Relaxed structures from a DFT study of the aqueous equilibrium [Cu(NH3)(H2O)4]²⁺ ⇌ [Cu(NH3)(OH)(H2O)3]⁺ + H⁺

They can include metastable forms and fragments. Learned potentials proposed many of the starting structures.

A dissolved species (1 Cu, 13 H, 1 N and 5 O atoms, charge +2, doublet), relaxed in B3LYP-D4 in a continuum of water:
20
pbc="F F F"
Cu 0.114 -0.006 -0.061
N -1.785 -0.297 0.419
H -1.978 0.022 1.373
H -2.035 -1.289 0.373
H -2.415 0.21 -0.209
O -0.152 -1.189 -2.012
O 2.043 0.244 -0.598
O 0.518 1.219 1.849
O 0.763 -1.717 0.991
O -0.282 1.777 -1.121
H 0.529 -1.686 1.934
H 1.258 1.839 1.751
H -0.822 1.633 -1.917
H 2.28 1.171 -0.772
H -0.766 -1.939 -1.958
H -0.226 1.768 2.142
H 0.372 -2.542 0.659
H 2.676 -0.073 0.068
H -0.773 2.431 -0.596
H 0.684 -1.577 -2.316

A dissolved species (1 Cu, 11 H, 1 N and 4 O atoms, charge +2, doublet), relaxed in B3LYP-D4 in a continuum of water:
17
pbc="F F F"
Cu -0.158 0.015 0.334
N -1.376 1.143 -0.744
H -1.899 0.589 -1.429
H -2.061 1.621 -0.15
H -0.86 1.864 -1.259
O -1.599 -1.431 0.481
O 1.035 1.604 0.852
O 0.91 -1.05 1.664
O 1.028 -0.752 -1.395
H -2.045 -1.663 -0.351
H -1.304 -2.276 0.862
H 1.797 1.703 0.255
H 0.601 2.475 0.862
H 1.791 -0.683 1.854
H 1.055 -1.984 1.434
H 1.917 -1.061 -1.157
H 1.169 -0.113 -2.113

A dissolved species (1 Cu, 9 H, 1 N and 3 O atoms, charge +2, doublet), relaxed in B3LYP-D4 in a continuum of water:
14
pbc="F F F"
Cu 0.074 0.068 -0.126
N 0.414 -1.163 1.381
H -0.438 -1.298 1.936
H 1.137 -0.804 2.014
H 0.719 -2.086 1.056
O -0.183 1.274 -1.685
O -0.289 -1.482 -1.337
O 0.566 1.663 0.974
H -0.216 2.233 -1.523
H -0.698 -1.29 -2.199
H 0.056 2.475 0.804
H -0.932 1.075 -2.274
H -0.794 -2.225 -0.963
H 0.583 1.558 1.941

A dissolved species (1 Cu, 13 H, 1 N and 5 O atoms, charge +2, doublet), relaxed in B3LYP-D4 in a continuum of water:
20
pbc="F F F"
Cu 0.072 -0.056 0.008
N -0.081 1.041 -1.63
H -0.606 1.902 -1.449
H 0.84 1.31 -1.987
H -0.564 0.535 -2.377
O -1.813 -1.225 -0.536
O 0.275 -1.165 1.678
O -1.065 1.357 1.124
O 1.255 -1.527 -0.954
O 1.997 1.039 0.604
H -2.548 -0.674 -0.851
H -2.18 -1.719 0.215
H 0.396 -2.112 1.493
H -0.481 -1.108 2.287
H -0.658 1.574 1.979
H -1.954 1.028 1.342
H 0.834 -1.904 -1.744
H 2.106 -1.173 -1.265
H 1.937 2.005 0.534
H 2.238 0.873 1.529

A dissolved species with 12 outer waters (1 Cu, 37 H, 1 N and 17 O atoms, charge +2, doublet), relaxed in B3LYP-D4 in a continuum of water:
56
pbc="F F F"
Cu 0.351 0.164 -0.306
N 0.422 0.91 -2.162
H -0.483 1.292 -2.462
H 1.114 1.654 -2.273
H 0.669 0.162 -2.813
O -1.176 -1.04 -0.93
O 0.278 -0.578 1.586
O -0.94 2.02 0.682
O 1.838 -1.7 -0.929
O 1.972 1.335 0.244
H -2.024 -0.529 -1.114
H -1.401 -1.787 -0.32
H 0.639 -1.504 1.606
H -0.65 -0.67 1.921
H -0.442 2.166 1.507
H -1.85 1.751 0.956
H 1.477 -1.975 -1.799
H 2.714 -1.276 -1.077
H 1.983 2.199 -0.26
H 1.861 1.584 1.193
O 4.056 -0.072 -0.953
H 3.466 0.495 -0.409
H 4.788 -0.318 -0.367
O -3.343 0.385 -1.396
H -3.516 0.703 -0.482
H -2.995 1.166 -1.887
O -1.597 -3.147 0.741
H -0.645 -3.339 0.938
H -1.989 -3.968 0.409
O 1.067 -3.112 1.219
H 1.71 -3.683 1.701
H 1.505 -2.786 0.396
O -3.417 1.048 1.29
H -4.077 1.49 1.845
H -3.137 0.234 1.776
O 1.083 1.783 2.773
H 0.87 0.827 2.766
H 1.537 1.959 3.611
O 1.913 3.553 -1.24
H 0.984 3.887 -1.189
H 2.477 4.287 -0.951
O 0.144 -2.296 -3.056
H -0.488 -1.935 -2.395
H -0.104 -3.227 -3.165
O -0.774 4.038 -1.06
H -0.892 3.369 -0.332
H -1.128 4.874 -0.72
O -2.26 -1.129 2.42
H -2.219 -1.975 1.913
H -2.376 -1.373 3.35
O -2.159 2.433 -2.803
H -1.751 3.149 -2.259
H -2.588 2.873 -3.552
O 2.775 -4.753 2.622
H 3.291 -5.344 2.052
H 3.441 -4.276 3.142

A dissolved species with 12 outer waters (1 Cu, 35 H, 1 N and 16 O atoms, charge +2, doublet), relaxed in B3LYP-D4 in a continuum of water:
53
pbc="F F F"
Cu -0.652 0.045 0.954
N -2.174 0.901 -0.022
H -2.897 0.221 -0.261
H -2.623 1.658 0.506
H -1.837 1.307 -0.902
O -1.763 -1.63 1.25
O 0.224 1.844 1.298
O 0.763 -0.766 2.141
O 0.389 -0.487 -0.981
H -2.303 -1.912 0.458
H -1.204 -2.402 1.51
H 1.173 1.885 1.013
H -0.201 2.62 0.849
H 1.694 -0.627 1.822
H 0.655 -1.748 2.207
H 1.111 -1.157 -0.967
H 0.833 0.322 -1.33
O 0.107 -3.393 2.119
H 0.563 -3.973 1.49
H -0.015 -3.921 2.949
O 2.719 -1.918 -1.084
H 2.868 -2.871 -0.988
H 3.067 -1.498 -0.26
O -3.226 -2.202 -0.907
H -3.378 -3.141 -1.09
H -2.664 -1.871 -1.655
O -0.967 3.931 0.035
H -1.866 3.918 0.445
H -0.604 4.815 0.201
O 3.266 -0.465 1.16
H 4.029 -0.54 1.753
H 3.236 0.479 0.857
O -1.544 -1.169 -2.774
H -1.885 -0.338 -3.138
H -0.816 -0.898 -2.158
O -0.237 -4.828 4.402
H 0.217 -4.434 5.164
H -1.168 -4.877 4.673
O -3.38 3.452 1.203
H -3.438 3.66 2.149
H -4.193 3.816 0.817
O 2.728 2.007 0.276
H 2.436 1.966 -0.673
H 3.252 2.815 0.377
O 1.688 1.665 -2.154
H 2.036 1.034 -2.825
H 0.832 2.048 -2.457
O -0.849 2.641 -2.397
H -1.203 3.165 -3.13
H -0.907 3.223 -1.603
O 2.876 -0.436 -3.479
H 2.37 -0.913 -4.154
H 2.86 -1.021 -2.689

A dissolved species (1 Cu, 10 H, 1 N and 4 O atoms, charge +1, doublet), relaxed in B3LYP-D4 in a continuum of water:
16
pbc="F F F"
Cu -0.419 0.21 0.117
N 1.1 0.051 1.413
H 1.849 0.719 1.212
H 1.52 -0.883 1.4
H 0.794 0.226 2.375
O 0.995 -0.353 -1.603
O -1.083 -1.698 0.735
O -1.942 0.515 -0.952
O -0.19 2.312 0.157
H 1.488 -1.177 -1.457
H 0.483 -0.512 -2.412
H -1.858 -2.011 0.242
H -0.42 -2.403 0.643
H -2.293 -0.315 -1.303
H -0.737 2.689 -0.553
H 0.711 2.631 -0.016

A dissolved species (1 Cu, 8 H, 1 N and 3 O atoms, charge +1, doublet), relaxed in B3LYP-D4 in a continuum of water:
13
pbc="F F F"
Cu 0.108 0.232 -0.167
N 1.085 -0.877 1.185
H 1.143 -1.853 0.877
H 2.044 -0.548 1.328
H 0.619 -0.872 2.098
O -0.987 1.464 -1.376
O -1.672 -0.325 0.655
O 1.626 0.844 -1.093
H -1.777 1.083 -1.797
H -0.432 1.796 -2.101
H -2.467 -0.198 0.11
H -1.734 -1.23 1.003
H 2.445 0.485 -0.722

A dissolved species (1 Cu, 12 H, 1 N and 5 O atoms, charge +1, doublet), relaxed in B3LYP-D4 in a continuum of water:
19
pbc="F F F"
Cu -0.027 -0.015 0.216
N 0.794 -0.617 -1.507
H 1.26 0.157 -1.988
H 0.1 -0.998 -2.155
H 1.498 -1.345 -1.358
O 2.096 -0.12 1.153
O -0.819 0.432 1.874
O -2.038 0.255 -0.936
O -0.395 -2.139 0.731
O 0.401 2.103 -0.331
H -2.333 -0.574 -1.346
H -0.852 1.395 1.97
H -1.02 -2.163 1.474
H 0.494 2.659 0.46
H 2.019 0.214 2.06
H 2.716 0.49 0.72
H -0.825 -2.653 0.028
H -2.708 0.442 -0.259
H -0.359 2.477 -0.805

A dissolved species (1 Cu, 10 H, 1 N and 4 O atoms, charge +1, doublet), relaxed in B3LYP-D4 in a continuum of water:
16
pbc="F F F"
Cu 0.122 -0.462 0.085
N 2.04 0.151 -0.062
H 2.391 0.572 0.803
H 2.67 -0.619 -0.301
H 2.131 0.855 -0.8
O -1.683 -1.344 0.626
O -0.112 0.656 1.812
O 0.216 -1.757 -1.301
O -0.865 1.313 -1.101
H -1.949 -1.965 -0.073
H -2.43 -0.732 0.728
H 0.288 1.541 1.782
H -1.038 0.804 2.066
H 1.084 -1.754 -1.729
H -1.583 1.751 -0.618
H -1.28 0.991 -1.917

A dissolved species with 12 outer waters (1 Cu, 36 H, 1 N and 17 O atoms, charge +1, doublet), relaxed in B3LYP-D4 in a continuum of water:
55
pbc="F F F"
Cu -0.364 0.301 0.246
N 0.739 -0.239 -1.334
H 1.257 0.549 -1.727
H 0.175 -0.634 -2.088
H 1.427 -0.947 -1.072
O 1.38 0.454 1.424
O -1.405 0.787 1.812
O -2.117 0.208 -0.901
O -0.535 -2.132 0.753
O 0.023 2.718 -0.41
H -2.04 -0.419 -1.672
H -2.137 1.357 1.532
H -1.339 -2.184 1.308
H 0.046 3.351 0.347
H 1.24 1.111 2.143
H 2.209 0.697 0.935
H -0.672 -2.687 -0.048
H -2.916 -0.098 -0.391
H -0.802 2.914 -0.91
O -0.524 -3.514 -1.63
H -0.799 -4.441 -1.694
H 0.444 -3.497 -1.859
O 3.443 -1.969 -0.293
H 2.934 -2.134 0.538
H 3.557 -0.995 -0.317
O 3.574 0.868 -0.092
H 3.232 1.52 -0.759
H 4.364 1.269 0.3
O 2.297 2.501 -1.823
H 2.662 3.346 -2.123
H 1.462 2.718 -1.328
O 0.155 4.39 1.783
H 1 4.863 1.816
H 0.238 3.662 2.448
O -1.753 -1.485 -2.948
H -1.389 -2.316 -2.552
H -2.53 -1.749 -3.462
O -4.289 -0.658 0.451
H -3.84 -1.051 1.24
H -4.703 -1.404 -0.008
O 1.886 -2.236 2
H 1.858 -1.258 2.059
H 1.007 -2.41 1.585
O -2.624 -1.439 2.44
H -2.781 -1.555 3.388
H -2.146 -0.555 2.323
O -2.335 2.777 -1.859
H -2.399 1.843 -1.547
H -3.088 3.233 -1.454
O 2.115 -3.376 -2.226
H 2.615 -2.831 -1.565
H 2.248 -2.929 -3.075
O 0.258 2.124 3.269
H 0.174 1.965 4.22
H -0.494 1.617 2.81

A dissolved species with 12 outer waters (1 Cu, 34 H, 1 N and 16 O atoms, charge +1, doublet), relaxed in B3LYP-D4 in a continuum of water:
52
pbc="F F F"
Cu 0.755 -0.018 0.162
N 2.457 0.985 -0.269
H 2.923 1.353 0.564
H 3.12 0.382 -0.765
H 2.245 1.786 -0.869
O -0.736 -1.231 0.867
O 0.55 1.049 1.871
O 1.015 -1.246 -1.309
O -0.857 1.361 -1.033
H -1.28 -1.612 0.137
H -1.347 -0.727 1.458
H 0.791 2.017 1.767
H -0.381 1.014 2.202
H 1.941 -1.22 -1.615
H -1.751 1.386 -0.618
H -0.965 0.822 -1.847
O -3.46 0.087 4.735
H -4.229 -0.492 4.609
H -3.829 0.896 5.124
O 3.255 -4.098 -1.495
H 2.278 -4.095 -1.349
H 3.394 -4.669 -2.266
O -3.356 1.281 0.15
H -4.029 1.958 -0.018
H -3.786 0.405 -0.039
O 4.034 3.314 1.881
H 4.541 3.27 1.055
H 4.227 2.475 2.329
O 0.526 -3.781 -0.973
H 0.705 -2.784 -1.043
H 0.464 -3.961 -0.023
O -4.354 -1.213 -0.275
H -4.63 -1.602 0.569
H -3.582 -1.751 -0.563
O -2.069 -2.429 -1.268
H -1.756 -1.836 -1.993
H -1.405 -3.145 -1.233
O 1.279 3.579 1.51
H 2.257 3.526 1.605
H 1.115 3.672 0.541
O -2.044 0.559 2.421
H -2.582 0.406 3.233
H -2.636 0.949 1.737
O 0.734 3.542 -1.184
H 0.072 2.804 -1.197
H 0.293 4.299 -1.596
O 3.831 -1.411 -1.863
H 3.709 -2.389 -1.784
H 4.114 -1.267 -2.778
O -0.87 -0.625 -2.946
H -0.659 -0.694 -3.888
H -0.033 -0.881 -2.429
